Relaxed crystal structures

HgZn3 (R-3m), relaxed in r2SCAN:
{"group": "R-3m", "cell": {"a": 3.038, "c": 25.607}, "sites": [["Hg", "3a", 0, 0, 0], ["Zn", "3b", 0, 0, 0.5], ["Zn", "6c", 0, 0, 0.2437]]}

HgCd3 (R-3m), relaxed in r2SCAN:
{"group": "R-3m", "cell": {"a": 3.028, "c": 34.357}, "sites": [["Hg", "3a", 0, 0, 0], ["Cd", "3b", 0, 0, 0.5], ["Cd", "6c", 0, 0, 0.2486]]}

Zn (R-3m), relaxed in r2SCAN:
{"group": "R-3m", "cell": {"a": 2.561, "c": 7.929}, "sites": [["Zn", "3a", 0, 0, 0]]}

CuZn3 (R-3m), relaxed in r2SCAN:
{"group": "R-3m", "cell": {"a": 2.676, "c": 25.72}, "sites": [["Cu", "3a", 0, 0, 0], ["Zn", "3b", 0, 0, 0.5], ["Zn", "6c", 0, 0, 0.2538]]}

CuZn2Al (R-3m), relaxed in r2SCAN:
{"group": "R-3m", "cell": {"a": 2.758, "c": 25.271}, "sites": [["Cu", "3a", 0, 0, 0], ["Al", "3b", 0, 0, 0.5], ["Zn", "6c", 0, 0, 0.2548]]}

PtAg3 (R-3m), relaxed in r2SCAN:
{"group": "R-3m", "cell": {"a": 2.835, "c": 28.488}, "sites": [["Pt", "3a", 0, 0, 0], ["Ag", "3b", 0, 0, 0.5], ["Ag", "6c", 0, 0, 0.2509]]}

RePt2Ag (R-3m), relaxed in r2SCAN:
{"group": "R-3m", "cell": {"a": 2.78, "c": 27.675}, "sites": [["Re", "3a", 0, 0, 0], ["Ag", "3b", 0, 0, 0.5], ["Pt", "6c", 0, 0, 0.2541]]}

Pt2AgAu (R-3m), relaxed in r2SCAN:
{"group": "R-3m", "cell": {"a": 2.803, "c": 28.529}, "sites": [["Au", "3a", 0, 0, 0], ["Ag", "3b", 0, 0, 0.5], ["Pt", "6c", 0, 0, 0.2494]]}

Li3Cu (R-3m), relaxed in r2SCAN:
{"group": "R-3m", "cell": {"a": 2.737, "c": 28.177}, "sites": [["Cu", "3a", 0, 0, 0], ["Li", "3b", 0, 0, 0.5], ["Li", "6c", 0, 0, 0.2588]]}
